Relaxed structures from a DFT study of these cases:
- an O vacancy near the interface of amorphous Al2O3 on amorphous InGaZn4O7
- an O vacancy with added 2 H near the interface of amorphous Al2O3 on amorphous InGaZn4O7

They can include metastable forms and reference structures, such as a clean host or a free molecule. Learned potentials proposed many of the starting structures, and made any amorphous part.

A periodic cell (Al52Ga11H2In11O154Zn44), relaxed in r2SCAN:
274
Lattice="11 0 0 0 11 0 0 0 25.5228" pbc="T T T"
Al 3.559 1.328 0.042
Zn 3.489 4.372 0.079
Zn 0.503 1.327 0.22
O 5.441 3.889 0.174
O 8.512 7.735 0.182
Al 10.613 4.577 0.347
Zn 2.204 6.929 0.343
Zn 5.008 8.613 0.364
Ga 6.585 0.464 0.496
Zn 10.456 7.902 0.538
O 6.943 9.699 0.578
In 7.46 5.788 0.677
O 3.118 8.807 0.782
Zn 8.571 2.243 1.41
O 5.873 7.188 1.414
O 2.868 5.577 1.459
O 3.892 1.828 1.702
O 10.378 1.523 1.847
O 7.677 3.882 2.025
O 6.806 1.332 2.1
O 10.753 4.447 2.141
In 7.676 8.417 2.128
O 0.732 7.602 2.19
In 5.61 3.134 2.271
Zn 4.358 6.48 2.387
O 8.404 6.497 2.538
Zn 1.229 5.718 2.616
Zn 2.289 8.854 2.617
Zn 10.709 10.858 2.816
O 9.493 9.351 2.917
Ga 3.019 0.908 3.078
O 1.644 10.634 3.066
Zn 0.293 2.754 3.175
O 4.704 4.774 3.295
In 8.905 4.719 3.547
O 3.677 7.861 3.632
O 6.912 9.596 3.642
Zn 6.322 0.54 3.797
O 2.109 2.404 3.782
Zn 10.45 7.767 3.754
O 4.396 10.89 3.751
O 5.324 2.383 4.414
Zn 5.152 8.981 4.371
O 1.814 5.458 4.482
Ga 8.624 10.006 4.579
O 10.186 3.307 4.742
In 3.257 3.861 4.715
Zn 5.619 5.705 4.717
O 10.303 0.105 4.821
O 9.828 6.167 4.903
O 0.832 8.372 5.05
O 7.406 4.876 5.074
Zn 2.485 7.284 5.119
O 7.699 0.457 5.349
O 6.257 7.366 5.313
Zn 1.09 10.34 5.292
Zn 4.439 0.699 5.59
Ga 8.049 6.78 5.637
O 8.921 8.491 5.574
Zn 9.539 1.609 5.842
In 0.23 4.88 5.856
O 2.589 0.424 6.048
In 6.335 3.259 6.091
O 4.591 4.637 6.107
O 5.074 9.8 6.202
O 1.793 3.643 6.68
O 3.34 7.747 6.787
In 10.705 8.21 6.917
Zn 6.681 10.79 6.904
Zn 1.576 1.683 6.988
O 8.203 2.587 6.985
Zn 5.367 8.056 7.041
O 5.531 1.502 7.084
H 8.571 3.479 7.234
H 8.094 6.562 7.207
Zn 3.095 9.722 7.27
O 0.686 6.294 7.421
O 1.062 9.748 7.402
O 10.755 1.548 7.596
Zn 4.804 5.195 7.975
O 6.395 4.121 8.183
Zn 2.449 6.901 8.234
O 9.258 4.616 8.264
Ga 2.128 3.885 8.51
O 5.698 6.838 8.452
O 7.013 9.804 8.488
Zn 4.321 1.213 8.569
Zn 7.549 5.67 8.617
Zn 0.207 10.915 8.657
Zn 7.036 2.421 8.784
Zn 10.118 2.926 8.783
In 8.704 8.638 8.825
O 2.669 2.16 8.873
O 4.025 10.335 8.894
Zn 10.557 5.779 9.007
O 3.234 5.192 9.123
O 0.628 4.003 9.575
O 9.686 10.306 9.774
O 5.776 1.461 9.925
O 2.507 7.779 9.9
O 8.672 2.227 10.051
O 7.792 7.106 10.112
Zn 5.902 10.284 10.059
O 1.33 0.043 10.265
Zn 5.772 7.371 10.299
O 10.668 6.973 10.466
In 3.017 9.689 10.634
Ga 8.692 0.476 10.825
In 2.221 1.79 10.991
Zn 3.61 5.172 11.178
Ga 1.298 7.316 11.171
O 4.952 8.896 11.207
Ga 5.423 2.432 11.423
Ga 8.387 3.497 11.417
O 6.62 3.879 11.385
Zn 10.938 10.091 11.414
O 3.77 3.247 11.546
Zn 0.508 4.473 11.499
O 7.24 10.641 11.458
Zn 9.026 7.078 11.624
O 9.585 4.824 11.695
O 3.606 0.396 11.803
O 5.089 6.226 11.849
O 1.867 5.784 12.113
O 1.317 8.907 12.08
O 9.942 0.563 12.164
O 0.83 2.716 12.257
O 9.441 8.728 12.625
Zn 6.493 5.324 12.785
Zn 4.807 7.898 12.926
O 8.451 2.534 13.022
Zn 7.796 9.678 13.026
O 5.643 1.651 13.186
Ga 10.268 2.043 13.224
Al 4.158 0.531 13.442
O 8.062 6.284 13.515
Zn 9.73 5.356 13.686
Zn 0.053 8.624 13.665
O 3.096 7.539 13.874
Al 2.084 6.08 14.042
Zn 4.333 3.263 14.065
O 6.412 8.368 14.08
Ga 7.074 2.396 14.222
Zn 1.649 2.67 14.191
O 0.261 6.688 14.178
O 6.216 4.099 14.344
O 2.764 4.42 14.262
O 4.268 9.975 14.329
O 3.236 1.632 14.352
O 10.484 3.772 14.367
O 0.229 1.294 14.534
O 7.232 10.692 14.632
Al 7.622 7.324 14.925
Al 2.896 8.92 14.944
O 1.27 9.634 14.852
Al 5.826 9.772 15.255
Al 0.386 10.986 15.607
O 7.791 1.898 15.843
O 9.104 7.813 15.803
Al 8.14 0.191 16.03
O 4.346 5.702 16.018
O 1.825 6.029 15.967
Al 0.178 6.735 16.018
O 9.72 10.419 15.978
Al 10.747 3.783 16.095
Al 5.904 4.804 16.06
O 4.609 3.253 16.158
Al 2.974 4.434 16.158
O 6.833 6.399 16.179
O 1.483 3.264 16.259
O 5.325 0.165 16.561
O 10.115 5.431 16.575
O 3.199 8.416 16.598
O 6.386 8.91 16.702
O 7.386 4.183 16.994
Al 9.735 8.953 16.978
O 0.897 0.522 17.121
Al 4.832 1.786 17.116
O 0.343 8.199 17.062
O 9.844 2.891 17.248
Al 3.502 6.499 17.411
Al 1.603 2.004 17.54
Al 8.563 5.38 17.537
Al 7.945 2.568 17.568
Al 6.411 7.461 17.784
Al 1.928 8.656 17.834
O 7.723 10.998 17.758
O 3.274 1.54 17.941
O 3.05 4.73 17.936
Al 6.061 10.249 17.994
O 6.153 2.346 18.222
O 5.023 6.54 18.426
O 7.778 6.611 18.549
O 2.41 7.196 18.632
O 9.463 9.413 18.672
O 1.081 2.942 18.933
O 2.216 10.026 18.859
O 8.78 1.901 19.099
Al 10.192 3.077 19.107
O 9.151 4.574 19.093
O 5.932 8.813 19.073
O 5.068 0.144 19.336
Al 8.919 0.133 19.254
Al 3.306 0.353 19.267
Al 2.481 4.19 19.494
Al 5.707 3.094 19.736
O 3.906 3.095 20.11
O 6.426 4.69 20.054
O 1.094 5.293 20.067
Al 5.158 5.926 20.08
Al 9.972 8.489 20.074
Al 8.152 5.614 20.151
O 0.699 8.403 20.153
O 10.641 0.244 20.271
Al 1.985 6.956 20.338
Al 1.151 10.136 20.431
O 9.308 6.976 20.473
O 3.533 5.568 20.634
Al 4.993 8.637 20.57
O 7.722 10.8 20.561
O 2.406 0.422 20.803
Al 6.075 0.342 20.889
O 10.502 3.029 20.945
O 3.265 8.324 20.986
O 5.87 2.069 21.165
O 5.81 7.153 21.191
Al 0.526 4.371 21.433
O 9.473 9.174 21.646
Al 10.699 1.427 21.677
O 5.244 9.978 21.659
Al 4.212 2.62 21.855
O 8.32 5.535 22.023
O 2.139 3.76 22.054
O 1.783 6.62 22.144
Al 8.978 7.285 22.195
Al 8.366 10.472 22.233
O 0.9 10.06 22.378
O 9.185 1.124 22.524
Al 3.233 5.325 22.519
Al 2.299 0.312 22.599
O 3.913 1.139 22.781
O 4.659 4.074 22.817
Al 2.923 8.058 22.755
O 1.017 1.613 22.944
O 6.785 0.311 22.981
O 10.733 4.803 22.976
O 7.583 7.924 23.013
Al 5.922 7.21 23.088
O 4.158 6.816 23.166
O 10.383 7.478 23.276
O 7.491 3.369 23.407
Al 8.892 4.577 23.352
Al 10.566 9.289 23.4
Al 5.014 10.544 23.389
Al 7.843 1.65 23.546
O 3.205 9.832 23.495
Al 0.757 6.35 23.671
Al 1.587 3.258 23.785
O 8.914 9.935 23.9
Al 5.975 4.205 24.009
O 2.223 5.086 24.106
O 5.696 8.855 24.089
O 6.479 5.866 24.208
O 1.877 7.854 24.22
Al 7.66 8.866 24.569
O 2.965 2.724 24.767
Al 2.052 9.552 25.016
O 4.988 0.392 25.08
O 0.338 3.155 25.12
O 9.009 4.734 25.128
O 0.236 9.511 25.114
O 7.961 1.437 25.266
O 2.112 0.305 25.495
O 0.287 6.149 25.453

A periodic cell (Al52Ga11H2In11O154Zn44, charge +2), relaxed in r2SCAN:
274
Lattice="11 0 0 0 11 0 0 0 25.5228" pbc="T T T"
O 2.155 0.309 0.019
Al 3.6 1.336 0.045
Zn 3.549 4.395 0.042
O 5.551 3.968 0.15
Zn 0.543 1.347 0.185
Al 10.624 4.595 0.334
Zn 2.269 6.94 0.33
O 8.514 7.625 0.299
Zn 10.514 7.899 0.368
Zn 5.085 8.63 0.393
Ga 6.639 0.482 0.506
In 7.308 5.669 0.488
O 6.984 9.698 0.608
O 3.209 8.822 0.768
Zn 8.591 2.358 1.371
O 2.956 5.591 1.447
O 6.016 7.131 1.472
O 3.938 1.88 1.698
O 10.406 1.655 1.824
O 7.712 4.08 1.996
O 6.856 1.417 2.103
O 0.864 7.641 2.058
In 7.737 8.418 2.147
O 10.733 4.56 2.151
In 5.624 3.177 2.314
Zn 4.422 6.485 2.421
Zn 1.31 5.75 2.584
Zn 2.396 8.929 2.586
Zn 10.757 0.011 2.787
O 9.499 9.534 2.863
Ga 3.042 0.951 3.058
O 1.665 10.669 3.066
Zn 0.35 2.835 3.162
O 4.787 4.823 3.348
O 8.77 6.875 3.408
Zn 10.564 7.97 3.471
In 8.939 4.707 3.609
O 3.743 7.884 3.621
Zn 6.296 0.538 3.749
O 6.945 9.544 3.678
O 4.405 10.887 3.698
O 2.141 2.439 3.785
Zn 5.168 8.999 4.396
O 5.245 2.385 4.458
O 1.876 5.487 4.459
Ga 8.675 10.15 4.547
O 10.264 3.436 4.731
In 3.365 3.84 4.737
O 10.32 0.235 4.788
Zn 5.736 5.662 4.856
O 0.831 8.324 4.905
O 7.416 4.66 5.004
Zn 2.562 7.308 5.108
Ga 8.193 7.134 5.238
O 7.648 0.547 5.264
Zn 1.036 10.338 5.286
O 6.391 7.324 5.487
Zn 4.418 0.703 5.572
O 8.943 8.769 5.742
Zn 9.506 1.638 5.922
In 0.371 4.909 5.856
O 9.667 6.176 5.897
O 2.572 0.358 6.072
O 4.672 4.604 6.15
In 6.476 3.172 6.168
O 5.079 9.827 6.162
O 1.874 3.652 6.668
In 10.726 8.03 6.747
O 3.39 7.773 6.786
Zn 6.694 10.829 6.85
Zn 1.617 1.709 6.947
O 5.495 1.481 7.112
O 8.244 2.416 7.2
Zn 5.494 8.179 7.182
Zn 3.057 9.702 7.25
H 9.041 5.259 7.343
O 0.926 9.637 7.318
O 10.815 1.586 7.549
O 0.821 6.284 7.495
Zn 4.747 5.109 8.003
H 9.443 7.845 8.182
O 6.346 4.066 8.306
O 9.059 5 8.296
Zn 2.563 6.908 8.264
O 6.77 9.621 8.355
Zn 9.779 2.985 8.468
Ga 2.019 3.886 8.535
O 5.644 6.789 8.519
Zn 4.263 1.231 8.58
Zn 0.223 10.929 8.566
Zn 7.002 2.309 8.769
O 2.611 2.173 8.901
O 3.919 10.344 8.899
Zn 7.274 5.623 8.999
Zn 10.633 5.883 9.04
O 3.181 5.144 9.162
O 0.402 4.027 9.426
In 8.352 8.771 9.367
O 9.671 10.356 9.629
O 2.497 7.736 9.95
O 5.755 1.39 9.974
Zn 5.736 10.287 10.018
O 8.654 2.269 10.067
O 1.256 0.01 10.235
O 7.615 7.054 10.355
Zn 5.535 7.34 10.366
O 10.582 7.082 10.483
Ga 8.706 0.514 10.746
In 2.926 9.669 10.665
In 2.173 1.743 10.991
O 7.419 10.258 11.114
Zn 3.521 5.131 11.227
Ga 1.24 7.306 11.197
O 4.875 8.922 11.246
Ga 5.389 2.457 11.417
Ga 8.349 3.502 11.447
O 6.585 3.91 11.373
Zn 0.428 4.414 11.411
Zn 10.882 10.066 11.401
O 3.723 3.212 11.545
O 9.538 4.847 11.694
O 3.539 0.366 11.806
Zn 9.008 6.979 11.759
O 4.984 6.198 11.914
O 1.762 5.737 12.088
O 1.282 8.91 12.082
O 9.845 0.512 12.159
O 0.761 2.688 12.2
O 9.439 8.722 12.603
Zn 6.442 5.335 12.809
O 8.419 2.51 13.014
Zn 4.761 7.894 12.975
Zn 7.785 9.662 12.976
O 5.651 1.586 13.129
Ga 10.235 2.003 13.212
Al 4.134 0.513 13.429
O 8.044 6.249 13.546
Zn 9.708 5.303 13.74
Zn 0.028 8.622 13.682
O 3.03 7.518 13.855
Al 2.021 6.056 14.035
Zn 4.31 3.264 14.079
O 6.411 8.357 14.053
Ga 7.037 2.361 14.215
Zn 1.627 2.651 14.173
O 2.725 4.403 14.235
O 0.206 6.673 14.157
O 3.237 1.635 14.336
O 6.185 4.067 14.329
O 4.25 9.948 14.314
O 10.468 3.705 14.362
O 0.256 1.223 14.453
O 7.227 10.69 14.566
Al 7.608 7.319 14.94
Al 2.873 8.892 14.943
O 1.253 9.604 14.866
Al 5.823 9.765 15.227
Al 0.372 10.969 15.596
O 7.777 1.876 15.823
O 9.111 7.787 15.802
O 1.769 6.003 15.936
Al 8.125 0.168 16
O 4.318 5.694 15.988
Al 0.128 6.73 16.006
O 9.703 10.395 15.95
Al 10.734 3.756 16.094
Al 2.933 4.442 16.14
Al 5.878 4.785 16.061
O 1.469 3.241 16.243
O 4.599 3.248 16.156
O 6.801 6.385 16.168
O 5.336 0.153 16.53
O 10.085 5.399 16.541
O 3.197 8.386 16.59
O 6.431 8.906 16.664
O 7.372 4.161 16.988
Al 9.726 8.944 16.979
O 0.863 0.522 17.109
Al 4.827 1.775 17.099
O 0.329 8.18 17.066
O 9.827 2.864 17.245
Al 3.516 6.496 17.404
Al 1.596 1.989 17.531
Al 8.56 5.343 17.535
Al 7.933 2.536 17.558
O 7.728 0.005 17.741
Al 6.423 7.448 17.761
Al 1.919 8.636 17.823
O 3.268 1.518 17.916
O 3.035 4.734 17.91
Al 6.074 10.238 17.963
O 6.146 2.322 18.213
O 5.038 6.521 18.404
O 7.79 6.596 18.528
O 2.421 7.187 18.626
O 9.459 9.416 18.671
O 2.21 10.018 18.837
O 1.077 2.936 18.923
O 5.939 8.801 19.036
O 8.767 1.896 19.112
Al 10.185 3.058 19.106
O 9.17 4.569 19.092
Al 3.309 0.336 19.239
O 5.068 0.112 19.313
Al 8.925 0.131 19.251
Al 2.482 4.183 19.463
Al 5.714 3.092 19.723
O 3.907 3.098 20.073
O 6.44 4.685 20.053
O 1.113 5.281 20.07
Al 8.168 5.615 20.137
Al 5.177 5.927 20.063
O 0.705 8.395 20.147
Al 9.979 8.501 20.074
O 10.656 0.231 20.267
Al 1.996 6.953 20.326
Al 1.172 10.128 20.412
O 9.294 6.998 20.468
Al 5.004 8.65 20.541
O 3.553 5.578 20.622
O 7.736 10.785 20.57
Al 6.081 0.332 20.844
O 2.429 0.424 20.786
O 10.509 3.003 20.952
O 3.278 8.343 20.97
O 5.855 2.048 21.144
O 5.836 7.169 21.163
Al 0.556 4.334 21.417
Al 10.725 1.401 21.679
O 9.503 9.172 21.672
O 5.283 9.971 21.66
Al 4.18 2.606 21.815
O 2.173 3.735 22.044
O 8.369 5.513 22.008
O 1.805 6.632 22.134
Al 9.009 7.263 22.199
Al 8.367 10.45 22.251
O 0.94 10.05 22.357
O 9.225 1.081 22.548
Al 3.261 5.334 22.487
Al 2.329 0.305 22.581
Al 2.939 8.072 22.737
O 3.932 1.137 22.786
O 4.661 4.055 22.77
O 6.816 0.299 23.019
O 1.044 1.6 22.963
O 10.784 4.785 22.967
Al 5.933 7.229 23.037
O 7.623 7.881 23.048
O 4.177 6.833 23.139
Al 8.952 4.534 23.305
O 10.408 7.472 23.3
O 7.529 3.343 23.368
Al 10.591 9.298 23.36
Al 5.051 10.559 23.387
Al 7.883 1.63 23.549
O 3.24 9.839 23.498
Al 0.802 6.339 23.652
Al 1.63 3.263 23.781
Al 5.994 4.164 23.903
O 8.928 9.893 23.934
O 2.27 5.089 24.086
O 6.457 5.837 24.086
O 5.746 8.844 24.108
O 1.912 7.859 24.225
Al 7.678 8.827 24.593
O 3.018 2.738 24.768
Al 2.103 9.563 25.009
O 5.035 0.399 25.1
O 0.387 3.183 25.131
O 9.022 4.722 25.092
O 0.276 9.539 25.075
O 8.006 1.462 25.279
O 0.326 6.139 25.429

A periodic cell (Al52Ga11H2In11O154Zn44, charge +2), relaxed in r2SCAN:
274
Lattice="11 0 0 0 11 0 0 0 25.5228" pbc="T T T"
Zn 3.562 4.357 0.033
O 2.174 0.289 0.054
Al 3.606 1.329 0.051
Zn 0.536 1.29 0.188
O 5.5 3.857 0.159
O 8.559 7.756 0.203
Al 10.667 4.563 0.337
Zn 2.319 6.885 0.273
Zn 10.528 7.889 0.411
Zn 5.088 8.633 0.39
Ga 6.635 0.49 0.514
In 7.555 5.825 0.644
O 6.993 9.721 0.622
O 3.2 8.787 0.782
Zn 8.625 2.289 1.412
O 2.982 5.567 1.444
O 6.017 7.192 1.458
O 3.954 1.853 1.712
O 10.414 1.514 1.855
O 7.738 3.961 2.043
O 6.87 1.351 2.142
O 10.818 4.452 2.141
O 0.833 7.596 2.093
In 5.682 3.155 2.233
In 7.746 8.453 2.158
Zn 4.46 6.482 2.354
Zn 1.322 5.71 2.533
O 8.694 6.599 2.605
Zn 2.348 8.84 2.595
Zn 10.711 10.863 2.83
Ga 3.069 0.905 3.045
Zn 0.339 2.761 3.137
O 9.527 9.341 3.06
O 1.684 10.633 3.073
O 4.86 4.814 3.303
Zn 10.461 7.63 3.505
In 8.939 4.775 3.596
O 3.797 7.859 3.616
Zn 6.372 0.52 3.822
O 2.14 2.379 3.799
O 6.983 9.553 3.759
O 4.435 10.9 3.779
O 5.312 2.394 4.435
O 1.904 5.453 4.426
Zn 5.207 8.972 4.431
In 3.371 3.842 4.602
O 10.213 3.349 4.721
Ga 8.69 9.964 4.724
Zn 5.7 5.766 4.775
O 0.954 8.364 4.828
O 10.345 0.102 4.862
O 9.901 6.29 5.061
Zn 2.623 7.263 5.067
Zn 1.167 10.339 5.144
O 7.5 4.919 5.19
O 7.741 0.45 5.432
O 6.359 7.361 5.537
Zn 4.408 0.646 5.627
Zn 9.559 1.615 5.842
In 0.355 4.859 5.761
Ga 8.11 6.772 5.879
O 8.903 8.591 6.009
O 2.552 0.329 6.137
In 6.298 3.256 6.098
O 4.58 4.68 6.059
O 5.036 9.784 6.228
In 10.844 8.053 6.576
O 1.789 3.625 6.688
O 3.295 7.696 6.82
Zn 6.676 10.747 6.925
Zn 1.558 1.673 6.984
O 8.255 2.674 6.989
O 5.543 1.466 7.12
H 8.501 3.604 7.115
Zn 5.439 8.148 7.227
Zn 3.007 9.641 7.304
O 0.93 9.551 7.443
O 0.478 6.229 7.478
H 8.372 6.46 7.478
O 10.73 1.522 7.593
Zn 4.683 5.179 7.929
O 6.282 4.082 8.128
Zn 2.336 6.864 8.233
O 6.759 9.574 8.445
Ga 2.051 3.854 8.529
O 5.622 6.767 8.541
Zn 4.27 1.207 8.569
Zn 0.167 10.846 8.615
Zn 6.949 2.422 8.793
Zn 10.001 2.818 8.801
Zn 7.324 5.664 8.812
O 2.609 2.134 8.871
O 3.884 10.334 8.922
O 3.139 5.183 9.11
Zn 10.384 5.695 9.1
O 8.871 4.494 9.231
O 0.5 3.999 9.514
In 8.239 8.815 9.671
O 9.617 10.32 9.71
O 2.381 7.753 9.882
O 5.734 1.409 9.967
O 8.559 2.112 10.026
Zn 5.648 10.296 10.067
O 1.216 0.041 10.267
O 10.434 7.211 10.259
O 7.57 7.03 10.396
Zn 5.493 7.279 10.383
In 2.87 9.641 10.681
Ga 8.614 0.494 10.87
In 2.205 1.749 10.998
Ga 8.424 3.739 11.101
Ga 1.081 7.329 11.08
Zn 3.47 5.168 11.216
O 4.811 8.874 11.238
O 7.333 10.223 11.201
O 6.605 3.975 11.271
Ga 5.424 2.525 11.397
O 3.725 3.243 11.472
Zn 0.483 4.414 11.511
Zn 10.871 10.138 11.472
O 3.553 0.342 11.785
O 9.639 4.956 11.811
Zn 9.007 6.925 11.781
O 4.945 6.181 11.941
O 1.718 5.827 12.046
O 1.21 8.882 12.049
O 0.744 2.655 12.188
O 9.76 0.484 12.267
O 9.405 8.68 12.589
O 8.431 2.675 12.827
Zn 6.455 5.33 12.774
Zn 4.74 7.884 12.994
O 5.686 1.626 13.082
Zn 7.769 9.596 13.056
Ga 10.178 2.068 13.206
Al 4.173 0.536 13.399
O 8.006 6.255 13.582
Zn 0.001 8.605 13.688
Zn 9.657 5.304 13.819
O 3.009 7.551 13.864
Al 2.005 6.092 14.04
Ga 7.116 2.448 14.107
Zn 4.314 3.298 14.085
O 6.367 8.347 14.086
Zn 1.612 2.648 14.18
O 2.705 4.431 14.206
O 0.197 6.682 14.187
O 3.248 1.672 14.261
O 6.178 4.093 14.312
O 4.242 9.984 14.315
O 0.22 1.253 14.433
O 10.462 3.714 14.386
O 7.202 10.673 14.575
O 1.233 9.631 14.826
Al 2.858 8.932 14.942
Al 7.573 7.322 14.973
Al 5.795 9.778 15.261
Al 0.358 10.992 15.567
O 7.814 1.91 15.735
O 9.083 7.807 15.808
O 1.776 6.009 15.949
O 9.697 10.409 15.931
Al 8.126 0.199 15.964
O 4.319 5.702 15.994
Al 0.141 6.732 16.032
O 4.59 3.258 16.147
Al 10.742 3.762 16.112
Al 2.931 4.457 16.141
Al 5.88 4.79 16.064
O 1.48 3.247 16.24
O 6.789 6.389 16.207
O 5.33 0.163 16.542
O 10.087 5.408 16.557
O 3.187 8.421 16.584
O 6.427 8.919 16.688
O 7.388 4.159 16.971
Al 9.72 8.964 16.97
O 0.884 0.528 17.075
Al 4.828 1.789 17.1
O 0.326 8.2 17.061
O 9.836 2.857 17.247
Al 3.523 6.498 17.421
Al 1.603 1.992 17.533
Al 7.946 2.526 17.533
Al 8.553 5.352 17.548
O 7.737 0.063 17.713
Al 6.425 7.465 17.793
Al 1.919 8.654 17.83
O 3.275 1.532 17.925
O 3.044 4.737 17.918
Al 6.089 10.262 17.981
O 6.153 2.341 18.197
O 5.036 6.541 18.429
O 7.791 6.604 18.547
O 2.421 7.199 18.625
O 9.452 9.434 18.664
O 2.216 10.037 18.838
O 1.082 2.943 18.919
O 8.767 1.917 19.117
Al 10.189 3.072 19.114
O 9.176 4.581 19.097
O 5.961 8.822 19.061
Al 8.937 0.154 19.249
Al 3.324 0.347 19.249
O 5.086 0.14 19.321
Al 2.499 4.185 19.478
Al 5.734 3.096 19.72
O 3.93 3.104 20.096
O 6.454 4.691 20.053
O 1.127 5.29 20.071
Al 5.188 5.928 20.085
O 0.713 8.407 20.135
Al 9.984 8.509 20.064
Al 8.177 5.622 20.154
O 10.663 0.249 20.262
Al 2.008 6.959 20.332
Al 1.176 10.139 20.417
O 9.315 6.999 20.472
O 3.563 5.577 20.637
Al 5.026 8.645 20.566
O 7.744 10.801 20.558
O 2.438 0.427 20.789
Al 6.094 0.345 20.865
O 10.527 3.025 20.952
O 3.293 8.338 20.977
O 5.893 2.068 21.15
O 5.846 7.161 21.192
Al 0.566 4.357 21.428
Al 10.732 1.422 21.675
O 9.511 9.186 21.657
O 5.287 9.982 21.664
Al 4.24 2.627 21.844
O 8.364 5.539 22.029
O 2.178 3.753 22.06
O 1.817 6.63 22.143
Al 9.013 7.291 22.198
Al 8.389 10.479 22.234
O 0.95 10.053 22.356
O 9.224 1.121 22.532
Al 3.276 5.333 22.51
Al 2.344 0.309 22.578
Al 2.954 8.074 22.745
O 3.952 1.143 22.78
O 4.7 4.079 22.816
O 6.824 0.319 23.006
O 1.054 1.597 22.951
O 10.785 4.8 22.977
O 7.623 7.922 23.029
Al 5.959 7.22 23.09
O 4.193 6.835 23.169
Al 8.949 4.566 23.336
O 10.416 7.487 23.295
O 7.544 3.371 23.404
Al 10.603 9.31 23.371
Al 5.061 10.565 23.391
O 3.247 9.844 23.506
Al 7.889 1.652 23.557
Al 0.795 6.347 23.653
Al 1.623 3.243 23.779
O 8.949 9.944 23.908
Al 6.029 4.206 23.993
O 2.28 5.089 24.107
O 5.755 8.87 24.114
O 6.506 5.874 24.225
O 1.912 7.865 24.221
Al 7.694 8.882 24.571
O 2.992 2.71 24.77
Al 2.112 9.553 25.025
O 5.04 0.401 25.1
O 0.373 3.131 25.12
O 9.061 4.734 25.124
O 0.286 9.548 25.091
O 8.004 1.467 25.289
O 0.348 6.126 25.439
